Relaxed structures from a DFT study of the aqueous equilibrium CH6N⁺ ⇌ CH5N + H⁺; ligand, in any protonation state: methylamine

They can include metastable forms and fragments. Learned potentials proposed many of the starting structures.

A dissolved species (1 C, 6 H and 1 N atoms, charge +1, singlet), relaxed in B3LYP-D4 in a continuum of water:
8
pbc="F F F"
C 0.096 0.038 -0.75
N -0.093 -0.036 0.725
H -0.247 1.019 -1.097
H 1.161 -0.094 -0.972
H -0.493 -0.76 -1.217
H 0.218 -0.941 1.105
H -1.081 0.079 0.99
H 0.439 0.696 1.216

A dissolved species with 12 outer waters (1 C, 30 H, 1 N and 12 O atoms, charge +1, singlet), relaxed in B3LYP-D4 in a continuum of water:
44
pbc="F F F"
C 1.608 -0.358 -2.761
N 1.175 -0.523 -1.355
H 1.246 0.605 -3.141
H 2.704 -0.382 -2.801
H 1.196 -1.175 -3.366
H 1.511 -1.419 -0.949
H 0.144 -0.512 -1.256
H 1.529 0.242 -0.741
O -0.274 3.13 0.063
H -0.649 2.842 -0.804
H -0.288 4.115 0.079
O -1.595 1.324 1.673
H -0.881 0.887 2.173
H -1.147 2.067 1.204
O -1.376 1.957 -2.172
H -1.51 1.097 -1.707
H -0.723 1.769 -2.863
O 3.088 -1.947 2.388
H 3.896 -1.423 2.28
H 2.37 -1.285 2.538
O -3.926 -1.822 -0.671
H -3.601 -2.59 -0.139
H -4.144 -2.189 -1.541
O 1.815 1.495 0.523
H 2.665 1.949 0.618
H 1.134 2.2 0.365
O -0.539 -2.27 1.114
H -0.901 -1.634 0.456
H 0.273 -2.638 0.697
O -1.656 -0.291 -0.559
H -1.739 0.272 0.252
H -2.513 -0.777 -0.658
O 0.884 -0.244 2.492
H 1.222 0.356 1.787
H 0.365 -0.937 2.024
O 1.959 -2.889 0.084
H 2.483 -2.624 0.883
H 2.305 -3.747 -0.201
O -0.336 5.897 0.18
H -0.1 6.317 -0.662
H 0.311 6.248 0.813
O -2.806 -3.818 0.871
H -3.227 -3.923 1.738
H -1.953 -3.35 1.053

A dissolved species with 12 outer waters (1 C, 30 H, 1 N and 12 O atoms, charge +1, singlet), relaxed in B3LYP-D4 in a continuum of water:
44
pbc="F F F"
C -1.044 2.246 -3.29
N -0.658 1.772 -1.943
H -1.61 3.181 -3.196
H -0.138 2.418 -3.885
H -1.667 1.483 -3.775
H -0.117 0.881 -1.97
H -1.48 1.594 -1.332
H -0.063 2.454 -1.434
O 0.961 -0.22 2.419
H 1.445 -0.947 2.878
H 1.575 0.141 1.737
O -0.954 -1.045 0.632
H -0.328 -0.783 1.351
H -1.58 -0.289 0.53
O -1.16 3.076 1.644
H -0.36 3.179 1.081
H -0.835 2.645 2.471
O 1.319 -2.909 -2.828
H 1.303 -2.791 -3.79
H 0.529 -3.473 -2.625
O -0.85 -4.43 -2.134
H -1.609 -4.248 -2.71
H -1.144 -4.154 -1.228
O -2.476 1.217 0.215
H -2.075 1.921 0.798
H -3.436 1.281 0.33
O 2.353 0.824 0.263
H 3.311 0.724 0.153
H 1.932 0.254 -0.433
O -1.531 -3.683 0.401
H -2.454 -3.845 0.647
H -1.394 -2.709 0.524
O -0.269 1.713 3.874
H 0.244 1.004 3.408
H 0.386 2.198 4.398
O 0.805 -0.605 -1.431
H 1.013 -1.415 -1.959
H 0.155 -0.883 -0.739
O 2.194 -2.286 3.769
H 2.438 -3.027 3.191
H 3.024 -2.034 4.204
O 1.024 3.19 -0.091
H 1.6 3.963 -0.184
H 1.622 2.416 0.059

A dissolved species with 12 outer waters (1 C, 30 H, 1 N and 12 O atoms, charge +1, singlet), relaxed in B3LYP-D4 in a continuum of water:
44
pbc="F F F"
C -0.776 -1.768 -3.775
N -0.328 -1.265 -2.458
H -1.041 -0.918 -4.417
H 0.036 -2.342 -4.239
H -1.652 -2.413 -3.635
H -0.056 -2.042 -1.81
H -1.066 -0.707 -1.982
H 0.503 -0.647 -2.532
O -1.919 -0.585 1.529
H -1.05 -0.158 1.729
H -2.544 -0.288 2.231
O 0.528 0.593 1.635
H 1.165 0.957 2.296
H 0.438 1.264 0.917
O 4.274 -0.256 1.941
H 3.631 -0.572 1.258
H 4.951 0.23 1.446
O -0.197 4.803 -0.852
H -0.834 5.173 -0.22
H -0.519 5.095 -1.72
O -1.471 -3.266 1.281
H -2.267 -3.665 0.898
H -1.692 -2.307 1.395
O 2.239 -1.054 0.248
H 2.278 -0.552 -0.596
H 1.583 -0.537 0.78
O 0.597 -3.171 -0.572
H 1.223 -2.503 -0.209
H -0.125 -3.239 0.098
O 0.094 2.061 -0.658
H -0.77 1.625 -0.844
H -0.052 3.032 -0.735
O 2.526 1.326 3.377
H 2.799 2.255 3.335
H 3.232 0.826 2.896
O 1.881 0.537 -2.024
H 2.516 1.018 -2.575
H 1.308 1.222 -1.593
O -2.118 0.422 -0.983
H -3.017 0.681 -1.233
H -2.179 0.057 -0.061
O -3.677 0.212 3.514
H -3.935 1.144 3.434
H -4.516 -0.274 3.488

A dissolved species (1 C, 5 H and 1 N atoms, singlet), relaxed in B3LYP-D4 in a continuum of water:
7
pbc="F F F"
C 0.098 -0.524 0.211
N 0.15 0.889 -0.177
H 0.128 -0.609 1.309
H -0.801 -1.064 -0.144
H 0.983 -1.051 -0.182
H -0.671 1.383 0.176
H 0.113 0.977 -1.194

A dissolved species with 12 outer waters (1 C, 29 H, 1 N and 12 O atoms, singlet), relaxed in B3LYP-D4 in a continuum of water:
43
pbc="F F F"
C 1.412 -3.082 1.027
N 0.122 -2.821 0.379
H 1.412 -2.64 2.035
H 1.649 -4.157 1.121
H 2.218 -2.601 0.451
H -0.646 -3.246 0.906
H 0.098 -3.228 -0.558
O -0.049 2.459 -2.406
H 0.661 1.948 -1.944
H -0.133 3.282 -1.902
O -2.664 -0.417 1.862
H -2.59 0.039 2.715
H -1.785 -0.299 1.417
O 3.089 2.021 0.943
H 2.286 1.879 1.497
H 3.119 2.987 0.764
O 1.72 0.795 -1.1
H 2.333 1.241 -0.463
H 1.014 0.419 -0.521
O -0.733 -1.839 -3.015
H 0.223 -1.741 -2.81
H -1.162 -1.06 -2.605
O -1.911 0.471 -1.868
H -1.398 1.288 -2.07
H -2.709 0.735 -1.352
O 2.033 -1.55 -2.483
H 2.323 -2.224 -1.85
H 2.046 -0.704 -1.972
O -4.064 0.882 -0.17
H -4.25 1.799 0.085
H -3.648 0.474 0.626
O 0.729 1.374 2.292
H 0.143 2.129 2.45
H 0.273 0.839 1.601
O -0.407 -0.233 0.348
H -0.953 -0.032 -0.449
H -0.2 -1.248 0.319
O -2.584 -3.212 2.122
H -2.664 -2.234 2.043
H -3.277 -3.561 1.543
O 3.263 4.749 0.336
H 2.685 4.99 -0.406
H 2.977 5.328 1.06

A dissolved species with 12 outer waters (1 C, 29 H, 1 N and 12 O atoms, singlet), relaxed in B3LYP-D4 in a continuum of water:
43
pbc="F F F"
C -2.633 -2.289 1.511
N -2.432 -1.118 0.648
H -2.754 -1.965 2.556
H -3.514 -2.896 1.234
H -1.743 -2.935 1.462
H -3.253 -0.51 0.674
H -2.314 -1.412 -0.326
O 1.172 -0.214 3.641
H 0.575 -0.085 2.859
H 0.941 0.498 4.257
O 2.905 3.082 1.402
H 2.861 3.65 2.186
H 1.972 3.009 1.081
O -1.36 -2.168 -2.149
H -0.613 -2.454 -1.57
H -1.096 -1.282 -2.492
O -0.16 0.138 1.302
H -1.04 -0.323 1.05
H 0.531 -0.274 0.743
O -1.657 4.444 0.209
H -2.36 4.148 -0.391
H -2.11 4.599 1.053
O -1.662 -3.918 -4.231
H -1.523 -3.277 -3.489
H -0.858 -3.85 -4.767
O -0.669 0.307 -3.193
H 0.078 0.751 -2.722
H -1.407 0.931 -3.134
O 0.7 -2.96 -0.476
H 1.268 -3.626 -0.89
H 1.277 -2.165 -0.363
O 1.424 1.451 -1.827
H 2.047 2.019 -2.306
H 1.06 2.004 -1.085
O 0.419 2.622 0.385
H -0.343 3.246 0.345
H 0.083 1.772 0.772
O 2.173 -0.684 -0.208
H 2.027 0.061 -0.833
H 2.672 -0.308 0.559
O 3.378 0.409 2.014
H 3.262 1.373 1.838
H 2.675 0.197 2.67

A dissolved species with 12 outer waters (1 C, 29 H, 1 N and 12 O atoms, singlet), relaxed in B3LYP-D4 in a continuum of water:
43
pbc="F F F"
C -0.77 -4.765 -1.798
N -0.567 -4.548 -0.359
H 0.015 -4.238 -2.362
H -0.753 -5.829 -2.093
H -1.739 -4.34 -2.099
H 0.325 -4.948 -0.061
H -1.287 -5.035 0.18
O 3.407 2.349 -1.799
H 2.423 2.385 -1.858
H 3.669 3.208 -1.434
O -2.004 3.138 1.175
H -1.016 3.216 1.167
H -2.34 3.978 1.52
O 1.173 -0.558 -1.559
H 1.988 -0.474 -1.021
H 0.533 -1.061 -0.992
O 1.871 0.997 2.123
H 2.431 0.64 1.397
H 1.141 0.348 2.256
O 0.695 3.085 0.929
H 1.15 2.345 1.425
H 1.234 3.877 1.076
O 0.617 2.113 -1.682
H 0.752 1.133 -1.61
H 0.645 2.448 -0.755
O -0.289 -0.699 2.503
H -0.326 -1.191 3.337
H -1.15 -0.199 2.444
O -2.218 2.074 -1.435
H -2.259 2.527 -0.565
H -1.259 2.084 -1.651
O -0.631 -1.867 -0.02
H -0.465 -1.616 0.915
H -0.603 -2.881 -0.074
O -2.949 -0.448 -0.457
H -2.666 0.391 -0.891
H -2.13 -0.996 -0.388
O -2.632 0.596 2.107
H -2.848 0.191 1.232
H -2.439 1.535 1.884
O 3.427 0.225 -0.063
H 4.294 -0.202 0.003
H 3.553 1.013 -0.649
